Relaxed surfaces of WO3 (P-1)

Miller indices refer to the conventional cell with roughly a = 7.3 Å, b = 7.5 Å, c = 7.7 Å, alpha = 88.8°, beta = 89.1°, gamma = 89.1°. A slab's termination, or an adsorbate's site, needn't be the most stable one. Unless it was free, the lattice is the bulk crystal's, which may come from another functional.

A (001) slab (48 O and 16 W atoms), relaxed in r2SCAN with the first 28 atoms held:
64
Lattice="7.361 0 0 0.0883 7.525 0 0 0 30.2871" pbc="T T F"
W 5.73 0.059 12.948
O 0.163 0.475 12.957
W 2.057 4.207 12.972
O 3.903 4.247 12.963
O 5.99 5.804 13.009
O 2.27 2.171 13.063
O 5.445 2.047 13.407
O 0.22 3.742 13.446
O 1.807 5.941 13.359
W 2.059 0.434 13.454
W 5.737 3.812 13.468
O 3.935 7.509 13.478
O 5.957 0.004 15.103
O 2.306 3.933 15.102
O 1.775 0.52 15.184
O 5.514 4.115 15.185
W 5.673 0.089 16.833
O 3.886 0.539 16.809
W 2.084 4.236 16.819
O 0.239 4.307 16.841
O 6.014 2.107 16.928
O 2.375 6.002 16.88
O 5.55 5.877 17.224
O 0.208 0.048 17.33
W 2.002 0.464 17.339
O 1.831 2.244 17.278
O 3.918 3.802 17.324
W 5.764 3.841 17.315
O 5.965 7.492 7.241
O 2.236 3.876 7.253
W 5.657 0.024 8.91
O 3.766 0.256 8.943
W 2.027 4.093 8.912
O 0.129 4.022 8.97
O 2.105 5.929 9.034
O 5.741 2.05 9.085
O 5.656 5.745 9.305
O 0.17 0.127 9.404
O 1.937 2.096 9.375
O 3.89 3.901 9.422
W 2.009 0.301 9.62
W 5.732 3.786 9.612
O 5.43 0.277 11.234
O 1.802 4.21 11.238
O 2.258 0.102 11.319
O 5.971 3.678 11.319
O 5.474 0.421 18.968
O 6.018 3.838 19.049
O 1.85 4.37 18.968
O 2.303 0.247 19.053
W 5.724 0.222 20.667
W 2.089 4.263 20.675
O 0.202 0.396 20.883
O 3.931 4.148 20.866
O 5.883 5.952 20.912
O 2.164 2.304 20.982
O 2.08 5.998 21.202
O 3.966 0.267 21.344
O 5.716 2.119 21.253
O 0.331 4.026 21.317
W 2.075 0.499 21.377
W 5.794 3.955 21.375
O 1.856 0.556 23.047
O 5.584 4.172 23.034

A (-211) slab (96 O and 32 W atoms), relaxed in r2SCAN with the first 42 atoms held:
128
Lattice="10.6988 0 0 -0.3007 13.2362 0 0 0 26.3691" pbc="T T F"
W 3.753 6.923 11.128
O -0.014 1.236 11.37
O 5.374 1.194 11.367
O 2.354 7.939 11.442
O 7.767 7.887 11.424
O 8.047 1.102 11.903
O 2.634 1.155 11.92
O 5.027 7.848 11.977
O 10.415 7.806 11.975
W 6.648 2.119 12.216
W 0.905 2.344 12.442
O 3.472 5.648 12.428
O 8.832 5.644 12.407
W 6.735 8.915 12.409
O 4.031 12.289 12.423
O 9.388 12.26 12.426
W 1.042 9.252 12.562
O 5.052 3.439 12.856
O 10.339 3.472 12.9
O 2.525 10.183 12.95
O 7.911 10.165 12.92
O 2.378 3.38 13.419
O 7.69 3.398 13.449
O -0.149 10.124 13.513
O 5.262 10.09 13.469
W 3.861 4.31 13.807
O 0.872 1.274 13.946
O 6.214 1.302 13.943
O 1.431 7.915 13.941
W 3.998 11.219 13.927
W 8.866 4.648 13.96
O 6.77 7.918 13.962
W 8.953 11.444 14.153
O -0.124 5.715 14.392
O 5.187 5.757 14.394
O 2.269 12.408 14.449
O 7.555 12.46 14.467
O 2.549 5.623 14.927
O 7.835 5.676 14.945
O 4.917 12.327 14.999
O 10.228 12.369 15.002
W 1.15 6.64 15.241
O 3.538 8.373 6.606
O 4.236 1.979 6.658
O 9.415 2.018 6.726
O 8.746 8.452 6.685
O 6.206 5.964 7.988
O 1.446 12.398 8.013
O 0.836 5.72 8.061
W 3.835 9.006 8.149
O 5.28 10.078 8.119
O -0.111 10.179 8.085
O 6.721 12.349 8.121
W 3.841 2.488 8.225
O 2.297 3.433 8.185
W 9.145 9.069 8.212
W 9.056 2.526 8.305
O 7.601 3.567 8.273
O 2.423 9.978 8.74
O 5.105 3.548 8.868
O 7.787 9.985 8.879
O 10.441 3.438 8.963
W 1.049 11.267 9.214
O 3.635 1.048 9.328
W 1.31 4.689 9.331
W 6.506 4.975 9.333
O 4.129 7.694 9.324
O 8.849 1.053 9.379
O 9.594 7.733 9.351
W 6.231 11.293 9.369
O 10.173 12.173 9.84
O 2.735 5.597 9.942
O 8.102 5.688 9.931
O 4.765 12.135 9.953
O 5.369 5.684 10.516
O 2.16 12.15 10.492
O 0.071 5.586 10.561
O 7.532 12.119 10.569
O 6.901 3.313 10.931
O 6.117 9.908 10.946
O 0.716 9.993 10.906
W 9.007 13.126 10.885
W 3.749 0.125 11.034
O 1.506 3.308 10.971
W 9.415 6.68 10.994
W 1.455 0.202 15.335
O 9.485 3.655 15.424
W 6.187 6.883 15.375
O 8.701 10.249 15.438
O 3.397 10.254 15.398
W 6.595 0.437 15.485
O 4.187 3.57 15.463
O 8.07 1.444 15.8
O 4.832 7.977 15.808
O 2.743 1.413 15.877
O 10.233 7.879 15.853
O 0.138 1.428 16.416
O 7.5 7.874 16.438
O 2.168 7.966 16.427
O 5.429 1.389 16.529
W 9.371 2.27 17
O 6.008 5.83 17.019
O 0.774 5.869 17.045
W 9.095 8.587 17.036
W 3.593 8.874 17.038
O 1.268 12.515 17.042
O 6.753 12.51 16.99
W 3.854 2.296 17.155
O 5.16 10.125 17.406
O 7.815 3.577 17.49
O -0.202 10.015 17.501
O 2.48 3.585 17.629
O 8.001 9.995 18.096
W 6.545 11.037 18.064
W 1.062 11.075 18.144
O 8.881 1.214 18.248
W 6.457 4.494 18.157
W 1.068 4.556 18.22
O 2.606 10.13 18.184
O 5.014 3.383 18.284
O 10.321 3.485 18.25
O 4.067 7.843 18.308
O 3.457 1.164 18.356
O 9.396 7.598 18.381
O 6.187 11.545 19.643
O 6.856 5.11 19.684
O 0.667 11.584 19.711
O 1.365 5.189 19.763

A (010) slab (48 O and 16 W atoms), relaxed in r2SCAN with the first 28 atoms held:
64
Lattice="7.361 0 0 -0.0928 7.7336 0 0 0 29.9194" pbc="T T F"
O 3.749 1.542 12.831
O 0.018 5.423 12.829
O 5.767 7.651 12.822
W 5.633 2.072 12.914
W 5.483 5.92 12.879
O 2.134 3.7 12.982
O 5.311 3.779 13.177
W 1.812 5.407 13.245
W 1.962 1.559 13.281
O 0.066 2.055 13.33
O 3.696 5.937 13.329
O 1.585 7.562 13.337
O 5.348 1.579 14.894
O 5.824 5.791 14.894
O 2.173 1.92 15.024
O 1.641 5.439 15.025
O 0.123 1.511 16.588
O 5.841 3.64 16.578
O 3.728 5.366 16.582
W 5.574 5.374 16.622
W 5.64 1.488 16.658
O 2.116 7.585 16.751
O 5.324 7.5 16.932
W 1.893 5.863 17.025
W 1.959 1.977 17.061
O 3.805 1.986 17.101
O 1.692 3.712 17.105
O 0.049 5.841 17.096
O 5.382 1.626 7.201
O 5.692 5.734 7.22
O 0.145 1.843 8.833
W 5.539 1.642 8.88
W 5.528 5.522 8.888
O 3.561 5.654 8.854
O 5.545 3.725 9.026
O 3.627 1.865 9.213
O 0.089 5.687 9.237
O 5.481 7.605 9.247
O 1.831 7.704 9.158
O 1.838 3.831 9.51
W 1.885 5.973 9.546
W 1.819 2.056 9.565
O 5.779 2.014 11.145
O 5.302 5.604 11.131
O 1.593 1.706 11.254
O 2.113 5.989 11.27
O 5.93 1.999 18.654
O 5.328 5.439 18.671
O 1.742 1.612 18.796
O 2.15 5.753 18.78
W 5.696 1.975 20.377
W 5.55 5.79 20.359
O 5.591 7.564 20.411
O 3.903 1.662 20.685
O 1.961 3.607 20.679
O -0.006 5.573 20.719
O 5.618 3.704 20.771
O 1.883 7.459 20.897
W 1.981 1.522 21.036
W 1.908 5.376 21.048
O 0.013 1.679 21.071
O 3.873 5.604 21.088
O 2.145 1.73 22.704
O 1.757 5.358 22.727

A (311) slab (120 O and 40 W atoms), relaxed in r2SCAN with the first 52 atoms held:
160
Lattice="10.6988 0 0 4.9061 17.7895 0 0 0 26.018" pbc="T T F"
W 3.759 11.622 11.25
W 6.407 2.441 11.333
W 9.502 11.311 11.323
W 1.451 2.131 11.406
O 5.488 0.946 11.711
O 10.875 0.922 11.745
O 8.029 9.935 11.688
O 13.416 9.9 11.688
O 4.335 5.644 11.871
O 9.692 5.632 11.897
O 12.136 14.535 11.888
O 6.776 14.555 11.896
O 10.767 10.328 12.041
O 5.355 10.382 12.035
O 2.85 1.329 12.105
O 8.136 1.371 12.07
W 6.546 9.115 12.275
W 14.073 17.783 12.425
W 12.24 8.807 12.481
W 9.068 17.475 12.631
O 2.572 7.429 12.837
O 7.858 7.472 12.801
O 10.259 16.208 12.871
O 4.847 16.262 12.866
O 1.017 3.169 13.01
O 6.373 3.156 13.035
O 8.839 12.035 13.01
O 3.479 12.055 13.018
O 5.22 7.854 13.196
O 10.532 7.878 13.161
O 7.585 16.655 13.218
O 12.897 16.69 13.218
W 9.257 6.67 13.5
W 4.302 6.359 13.573
W 6.112 15.279 13.584
W 11.855 14.968 13.656
O 8.215 4.948 13.938
O 2.829 4.983 13.939
O 5.193 13.784 13.961
O 10.581 13.76 13.996
O 4.491 0.68 14.147
O 9.833 0.692 14.121
O 6.935 9.583 14.139
O 12.274 9.603 14.146
O 5.566 5.376 14.291
O 10.854 5.43 14.286
O 7.841 14.209 14.32
O 13.254 14.167 14.355
W 1.346 4.163 14.526
W 7.039 3.855 14.731
W 8.873 12.831 14.676
W 3.867 12.523 14.881
O 7.022 1.402 6.689
O 1.608 1.53 6.704
O 4.06 10.242 6.732
O 9.118 10.236 6.733
O 4.233 15.318 7.423
O 7.064 6.388 7.463
O 10.591 8.102 8.017
O 7.689 17.013 8.03
W 6.863 0.508 8.12
W 1.578 0.6 8.117
O 10.175 17.33 8.065
W 3.962 9.446 8.226
W 9.309 9.403 8.195
O 13.068 17.112 8.215
O 5.227 8.232 8.288
O 13.058 8.569 8.312
O 15.541 17.745 8.388
O 3.52 4.014 8.46
O 11.409 13.114 8.476
O 9.091 4.161 8.592
O 7.776 8.67 8.643
O 6.031 13.049 8.671
W 6.718 6.899 9.047
W 14.714 16.011 8.958
W 11.868 7.248 9.249
W 9.074 16.205 9.18
O 8.104 14.708 9.251
O 6.88 1.605 9.542
O 5.35 5.754 9.479
O 10.827 5.868 9.453
O 9.728 10.581 9.542
O 13.345 14.767 9.488
O 1.946 1.611 9.561
O 2.702 6.342 9.634
O 4.144 10.675 9.585
O 10.622 15.367 9.717
O 5.452 15.374 9.8
O 8.078 6.187 9.947
W 11.838 13.856 9.95
W 3.777 4.727 9.982
W 6.665 13.635 10.156
W 9.339 4.511 10.252
O 7.834 12.328 10.549
O 10.654 3.285 10.59
O 5.096 3.376 10.583
O 12.992 12.376 10.557
O 8.645 17.064 10.628
O 11.514 8.174 10.7
O 14.109 17.036 10.747
O 6.246 8.144 10.784
O 7.848 3.649 10.917
O 2.518 3.806 10.936
O 10.413 12.81 10.912
O 4.994 12.859 10.966
O 8.115 2.518 15.076
O 2.698 2.609 15.095
O 5 11.228 15.143
O 10.291 11.311 15.145
O 3.425 7.091 15.284
O 9.012 7.054 15.312
O 6.149 15.95 15.277
O 11.266 16.008 15.267
O 5.45 2.97 15.449
O 10.782 2.994 15.525
O 7.647 11.777 15.468
O 13.05 11.752 15.457
W 9.765 1.536 15.892
W 4.063 1.829 15.928
W 11.633 10.475 15.948
W 6.696 10.172 15.985
O 3.146 0.055 16.214
O 10.856 8.758 16.189
O 13.277 17.684 16.164
O 5.428 8.69 16.282
O 1.838 4.733 16.45
O 9.558 13.515 16.41
O 0.444 0.464 16.532
O 7.101 4.722 16.479
O 4.113 13.499 16.497
O 8.169 9.307 16.621
O 5.789 0.548 16.68
W 3.825 7.958 16.75
O 2.822 9.386 16.653
W 11.759 16.953 16.685
W 9.45 7.984 17.147
W 6.676 17.074 17.093
O 9.072 2.012 17.394
O 6.113 10.929 17.421
O 3.823 2.351 17.531
O 11.513 11.066 17.54
O 7.63 15.355 17.508
O 10.401 6.311 17.579
O 4.991 6.581 17.7
O 12.918 15.614 17.705
W 9.244 14.642 17.81
O 5.094 15.918 17.849
W 12.083 5.704 17.869
W 6.616 5.781 17.868
W 14.496 14.734 17.851
O 10.465 15.968 17.928
O 2.551 7.116 17.997
O 7.863 7.056 17.971
O 9.882 8.711 18.621
O 6.949 17.7 18.644
O 1.426 4.755 19.269
O 6.646 4.891 19.307
O 9.204 13.769 19.26
O 14.519 13.936 19.344

A (100) slab (48 O and 16 W atoms), relaxed in r2SCAN with the first 28 atoms held:
64
Lattice="7.5255 0 0 0.1319 7.733 0 0 0 29.4622" pbc="T T F"
O 5.678 2.143 12.645
O 0.224 3.887 12.639
O 1.979 6.058 12.63
O 3.916 0.103 12.653
W 7.418 1.754 12.84
W 3.645 2.237 12.881
W 7.52 5.603 12.943
W 3.747 6.122 12.9
O 7.335 0.028 13.146
O 3.633 3.975 13.128
O 5.742 5.666 13.135
O 1.913 1.853 13.156
O 4.132 1.784 14.717
O 7.398 2.274 14.73
O 0.432 5.633 14.732
O 3.698 6.123 14.745
O 0.363 0.146 16.317
O 2.088 2.24 16.328
O 4.197 3.932 16.334
O 5.917 6.054 16.306
W 0.31 2.304 16.519
W 4.083 1.785 16.562
W 4.185 5.67 16.581
W 0.413 6.152 16.622
O 3.782 0.07 16.809
O 5.852 1.849 16.832
O 0.08 4.019 16.823
O 2.152 5.764 16.818
O 7.459 2.143 7.154
O 3.671 6.083 7.419
O 2.054 1.907 8.76
W 0.087 2.139 8.836
O 3.907 3.771 8.808
O 0.211 7.708 8.837
O 5.889 5.713 8.861
W 3.985 5.574 9.018
O 5.689 1.942 9.129
O 0.154 3.919 9.162
W 3.823 1.797 9.293
O 1.97 5.721 9.345
O 3.872 0.037 9.354
W 0.172 6.007 9.354
O 3.542 2.225 10.997
O 0.263 1.743 11.054
O 4.091 5.645 11.066
O 7.371 6.2 11.068
O 0.459 1.706 18.394
O 3.739 2.262 18.396
O 7.568 6.164 18.408
O 4.289 5.681 18.465
O 3.826 0.137 20.108
W 0.132 1.9 20.108
O 5.86 2.186 20.117
W 4.007 6.11 20.17
O 0.15 3.988 20.3
O 2.141 5.965 20.333
W 3.845 2.333 20.445
O 0.093 0.199 20.625
O 1.942 2.194 20.601
W 0.217 5.768 20.626
O 3.923 4.136 20.654
O 5.776 6 20.702
O 4.16 1.824 22.043
O 0.371 5.764 22.308

A (-211) slab (96 O and 32 W atoms), relaxed in r2SCAN with the first 42 atoms held:
128
Lattice="10.6988 0 0 -0.3007 13.2362 0 0 0 26.3778" pbc="T T F"
W 6.54 4.732 11.054
O 10.249 12.154 11.348
O 2.711 5.644 11.412
O 8.023 5.662 11.442
O 4.838 12.188 11.392
O 2.189 12.113 11.941
O 7.576 12.095 11.911
O 0.062 5.569 11.961
O 5.349 5.603 12.005
W 9.059 13.026 12.299
O 6.929 3.394 12.433
W 9.496 6.698 12.419
O 0.713 10.018 12.435
O 6.07 9.989 12.438
W 3.666 0.127 12.452
O 1.569 3.397 12.454
W 3.753 6.923 12.645
O -0.014 1.236 12.886
O 5.374 1.194 12.884
O 7.767 7.887 12.941
O 2.354 7.939 12.959
O 8.047 1.102 13.419
O 2.634 1.155 13.437
O 5.027 7.848 13.494
O 10.415 7.806 13.491
W 6.648 2.119 13.733
O 3.472 5.648 13.944
O 8.832 5.644 13.924
W 6.735 8.915 13.925
O 4.031 12.289 13.94
O 9.388 12.26 13.943
W 0.905 2.344 13.958
W 1.042 9.252 14.079
O 5.052 3.439 14.373
O 10.339 3.472 14.417
O 7.911 10.165 14.436
O 2.525 10.183 14.467
O 2.378 3.38 14.936
O 7.69 3.398 14.966
O -0.149 10.124 15.03
O 5.262 10.09 14.986
W 3.861 4.31 15.323
O 6.689 6.216 6.568
O 1.229 6.235 6.69
O 6.301 12.924 6.685
O 0.665 13.059 6.762
O 4.369 3.64 7.985
O 8.771 10.225 7.991
O 9.658 3.584 8.104
W 6.306 6.808 8.106
O 4.784 7.787 8.054
O 3.381 10.096 8.126
O 2.921 1.321 8.193
W 0.882 6.809 8.247
O 10.098 7.815 8.213
W 6.866 0.248 8.263
W 1.428 0.325 8.314
O 8.339 1.245 8.286
O 7.59 7.868 8.735
O 5.465 1.254 8.816
O 2.264 7.795 8.855
O 0.14 1.29 9.037
W 4.102 2.571 9.271
O 6.14 5.475 9.313
W 3.797 8.93 9.309
W 8.974 9.167 9.298
O 0.776 5.426 9.4
O 1.434 12.081 9.379
O 6.74 12.074 9.389
W 9.285 2.644 9.472
O 2.446 3.36 9.894
O -0.043 9.905 9.878
O 5.316 9.883 9.886
O 7.728 3.426 9.974
O 5.109 3.379 10.528
O 2.589 9.895 10.548
O 7.896 9.929 10.491
O 10.46 3.396 10.647
O 3.613 1.062 10.92
O 4.11 7.725 10.904
O 9.497 7.698 10.92
W 1.138 10.898 10.856
O 8.998 1.013 10.989
W 1.438 4.43 10.984
W 6.182 11.102 11.018
W 8.963 4.612 15.394
O 1.403 8.029 15.389
W 3.919 11.176 15.36
O 0.904 1.344 15.458
O 6.291 1.317 15.474
O 6.789 7.979 15.457
W 8.963 11.38 15.522
O -0.058 5.645 15.731
O 5.292 5.663 15.85
O 7.512 12.383 15.829
O 2.205 12.349 15.886
O 2.673 5.616 16.404
O 7.955 5.681 16.484
O 4.785 12.395 16.492
O 10.144 12.373 16.5
W 1.116 6.398 16.905
O 9.626 3.615 16.978
O 3.361 10.204 16.989
O 8.666 10.197 16.999
W 6.605 0.112 17.069
O 4.262 3.567 17.065
W 6.3 6.471 17.107
W 1.126 13.111 17.08
O 10.262 7.752 17.341
O 8.137 1.247 17.523
O 2.811 1.174 17.643
O 4.936 7.788 17.562
W 9.519 2.233 18.131
O 2.062 7.797 18.092
W 8.974 8.716 18.064
W 3.535 8.794 18.115
O 0.304 1.227 18.165
O 7.48 7.721 18.185
O 5.617 1.255 18.323
W 4.095 2.233 18.272
O 0.743 5.458 18.274
O 6.72 12.182 18.252
O 6.033 5.402 18.393
O 1.33 12.053 18.387
O 9.436 9.219 19.616
O 9.172 2.807 19.688
O 3.8 9.354 19.692
O 3.712 2.826 19.809

A (110) slab (48 O and 16 W atoms), relaxed in r2SCAN with the first 24 atoms held:
64
Lattice="7.7341 0 0 -0.04 10.465 0 0 0 25.0648" pbc="T T F"
W 2.387 6.427 11.048
O 0.259 6.049 11.102
W 6.274 6.415 11.087
O 0.28 0.686 11.207
O 4.125 6.63 11.194
W 2.437 0.892 11.288
O 4.149 1.29 11.322
W 6.287 0.939 11.388
O 2.328 4.815 12.31
O 6.325 2.504 12.359
O 6.273 7.747 12.364
O 2.364 9.958 12.403
O 1.931 2.146 12.705
O 5.852 5.156 12.662
O 1.943 7.367 12.701
O 5.888 10.3 12.754
O 4.107 3.359 13.743
W 1.969 3.711 13.677
W 5.818 3.758 13.776
O 0.241 3.964 13.857
O 4.091 8.484 13.871
W 1.942 8.7 13.978
W 5.829 8.687 14.017
O 0.223 9.066 13.963
O 1.965 9.041 6.943
O 5.889 3.654 7.233
O 5.798 9.698 7.208
O 1.905 3.061 7.307
W 1.8 9.132 8.627
O 3.873 8.498 8.69
W 5.586 8.971 8.729
O 0.057 9.291 8.836
W 5.682 3.486 8.91
W 1.791 3.625 8.904
O 3.908 3.345 9.037
O 0.055 3.988 9.042
O 2.503 0.129 9.531
O 6.264 7.338 9.487
O 6.22 1.897 9.645
O 2.383 5.35 9.553
O 1.853 7.814 10.031
O 5.688 4.937 10.128
O 1.812 2.385 10.222
O 5.55 10.033 10.184
O 6.444 2.265 14.843
O 2.666 5.082 14.881
O 2.528 10.178 14.937
O 6.363 7.3 15.034
O 2.036 2.752 15.42
O 5.753 4.521 15.533
O 5.833 9.764 15.512
O 1.952 7.776 15.578
O 0.467 0.661 16.022
O 4.348 1.305 16.028
W 6.465 1.025 16.16
W 2.574 1.164 16.155
O 0.425 5.824 16.228
W 2.63 6.143 16.336
W 6.416 5.983 16.438
O 4.343 6.616 16.375
O 2.367 0.996 17.832
O 6.351 1.588 17.758
O 2.418 5.416 17.857
O 6.251 6.073 18.122

A (11-1) slab (72 O and 24 W atoms), relaxed in r2SCAN with the first 44 atoms held:
96
Lattice="10.465 0 0 -5.086 9.4605 0 0 0 27.8647" pbc="T T F"
O 2.606 3.094 11.44
O 0.065 7.81 11.445
O 5.301 7.796 11.435
O 7.828 3.07 11.462
O 8.936 0.631 11.696
O 3.811 0.706 11.801
O 1.153 5.304 11.756
O 6.516 5.365 11.842
O 2.626 7.661 11.932
O -0.048 2.879 11.95
O 5.274 2.978 11.995
O -2.51 7.674 12.033
W 4.047 8.569 12.548
W -0.883 8.728 12.73
W 1.35 3.471 12.896
W 6.886 3.629 13.079
O 2.978 4.524 13.593
O -4.806 9.221 13.631
O -2.158 4.537 13.694
O 0.516 9.319 13.676
O 1.742 2.032 13.826
O 4.417 6.834 13.784
O 7.083 2.106 13.93
O -0.685 6.894 13.87
O 0.403 4.388 14.181
O 5.632 4.403 14.191
O -2.138 9.104 14.186
O 3.105 9.128 14.164
W 4.045 5.401 14.732
W 1.383 0.224 14.967
W -0.944 5.563 14.986
W 6.859 0.386 15.221
O 0.035 1.399 15.771
O 5.272 1.385 15.761
O -2.509 6.144 15.766
O 2.712 6.12 15.788
O 3.821 3.681 16.022
O -1.304 3.755 16.127
O -3.963 8.354 16.082
O 1.4 8.414 16.169
O 2.596 1.25 16.259
O 5.302 5.929 16.276
O 0.158 6.027 16.322
O 7.926 1.264 16.36
O -1.447 4.943 7.056
O 3.857 6.273 7.07
O 6.334 0.489 7.2
O 1.311 0.397 7.328
O -1.256 7.577 7.74
W -1.134 5.993 8.361
O 3.682 8.72 8.501
W 4.128 6.995 8.58
W 6.859 0.475 8.803
W 1.68 0.64 8.967
O 8.22 1.748 9.08
O 3.141 1.686 9.157
O 0.578 5.986 9.178
O 5.794 6.629 9.179
O 1.439 8.335 9.537
O -0.822 3.932 9.566
O 4.531 4.003 9.625
O 0.276 1.434 9.818
O 5.641 1.444 9.752
O -2.339 5.982 9.795
O -3.134 8.548 9.766
O 3.031 6.242 9.862
W -1.226 2.512 10.418
W 4.218 2.63 10.568
W 1.383 6.685 10.68
W -3.592 6.817 10.89
W 4.052 2.151 16.884
W -1.026 2.263 17.018
W 6.759 6.322 17.256
W 1.855 6.529 17.436
O 4.441 0.295 17.877
O 9.457 0.466 18.022
O 5.455 2.821 17.994
O 7.104 4.846 18.021
O 0.477 2.702 18.1
O -2.188 7.365 18.05
O 3.26 7.488 18.147
O 2.08 5.023 18.164
O 8.467 2.735 18.574
O 3.149 2.308 18.7
O 5.822 7.086 18.733
O 0.647 7.252 18.726
W -0.87 8.305 18.831
W 4.674 8.503 19.033
W 6.746 2.595 19.301
O 1.051 0.145 19.41
W 1.529 1.889 19.356
O 6.577 0.952 19.771
O -1.301 8.724 20.422
O 4.069 8.625 20.606
O 6.497 3.56 20.686
O 1.301 2.619 20.866

A (1-10) slab (48 O and 16 W atoms), relaxed in r2SCAN with the first 24 atoms held:
64
Lattice="7.7341 0 0 -0.2167 10.5863 0 0 0 24.9407" pbc="T T F"
O 3.786 1.387 10.811
O 3.674 6.81 10.916
W 5.524 1.245 11.017
W 1.637 1.284 11.029
W 5.385 6.785 11.315
W 1.536 6.883 11.266
O 7.652 1.307 11.394
O 7.542 6.709 11.522
O 2.059 2.887 12.252
O 5.423 5.227 12.297
O 1.894 8.274 12.339
O 5.321 10.504 12.301
O 2.156 0.313 12.64
O 5.583 2.543 12.601
O 2.055 5.589 12.644
O 5.418 7.93 12.688
O -0.065 4.108 13.418
O -0.175 9.509 13.546
W 2.092 4.032 13.626
W 5.942 3.933 13.675
W 5.84 9.533 13.912
W 1.954 9.572 13.924
O 3.804 4.006 14.025
O 3.691 9.43 14.13
O 2.198 9.139 6.948
O 5.45 4.01 7.248
O 5.354 8.598 7.219
O 2.258 4.699 7.323
O -0.042 9.432 8.318
O 0.029 4.092 8.626
W 2.054 9.131 8.634
W 5.959 9.252 8.666
W 5.999 4.192 8.846
W 2.153 4.109 8.911
O 3.738 9.258 9.152
O 5.881 0.392 9.412
O 3.87 3.963 9.352
O 1.68 2.329 9.516
O 1.511 7.596 9.492
O 5.807 5.845 9.609
O 1.527 10.411 9.998
O 6.002 2.809 10.131
O 1.68 5.277 10.208
O 6.011 8.231 10.151
O 5.797 5.54 14.733
O 1.466 2.585 14.789
O 1.475 8.007 14.81
O 5.95 0.406 14.942
O 1.671 4.972 15.332
O 5.966 3.221 15.448
O 5.797 8.488 15.425
O 1.596 10.425 15.529
O 3.607 6.853 15.589
O 3.739 1.559 15.788
W 5.325 6.708 16.03
W 1.478 6.624 16.094
W 1.518 1.564 16.275
W 5.423 1.686 16.307
O 7.449 6.724 16.315
O 7.52 1.385 16.623
O 5.219 6.118 17.618
O 2.123 2.219 17.722
O 2.027 6.807 17.693
O 5.279 1.678 17.993

A (101) slab (48 O and 16 W atoms), relaxed in r2SCAN with the first 24 atoms held:
64
Lattice="7.5255 0 0 0.0455 10.6128 0 0 0 25.1634" pbc="T T F"
W 4.128 5.524 11.05
W 7.52 0.172 11.09
O 1.979 0.718 11.18
O 2.133 6.016 11.197
O 5.742 0.085 11.272
O 5.897 5.383 11.289
W 3.747 0.577 11.419
W 0.356 5.929 11.379
O 4.048 1.983 12.431
O 0.453 4.252 12.387
O 4.243 7.229 12.375
O 0.477 9.566 12.4
O 7.467 1.587 12.733
O 3.715 4.632 12.736
O 3.744 9.91 12.749
O 0.126 6.954 12.788
W 0.024 3.043 13.71
O 5.81 3.458 13.839
W 4.231 8.311 13.758
O 5.962 8.778 13.826
O 2.045 2.894 14.006
O 2.198 8.214 13.994
W 3.777 3.362 14.074
W 0.458 8.63 14.122
O 3.892 2.464 7.001
O 0.2 3.221 7.172
O 7.426 6.737 7.406
O 3.647 9.775 7.522
O 5.708 8.497 8.411
O 1.909 8.048 8.493
W 7.486 7.989 8.545
W 3.802 2.668 8.68
W 3.724 8.578 8.728
O 2.013 2.735 8.945
W 7.525 3.237 8.859
O 5.671 3.303 8.858
O 4.173 1.143 9.606
O 0.373 4.83 9.635
O 0.277 9.794 9.631
O 4.139 6.74 9.684
O 7.422 1.75 10.036
O 3.724 4.141 10.043
O 7.297 7.266 10.177
O 3.627 9.404 10.255
O 0.419 4.801 14.88
O 4.366 6.912 15.008
O 4.279 1.85 15.106
O 0.594 10.069 15.116
O 3.78 4.387 15.529
O 0.069 7.474 15.484
O 3.923 9.383 15.496
O 7.512 2.446 15.565
O 6.077 0.283 16.246
O 2.21 0.877 16.244
W 4.23 0.358 16.287
W 0.351 5.603 16.422
W 0.415 0.931 16.47
O 2.19 6.139 16.644
W 4.118 6.178 16.624
O 5.923 5.677 16.755
O 0.501 4.397 17.613
O 4.19 7.407 17.786
O 4.057 0.347 17.979
O 0.286 1.105 18.149
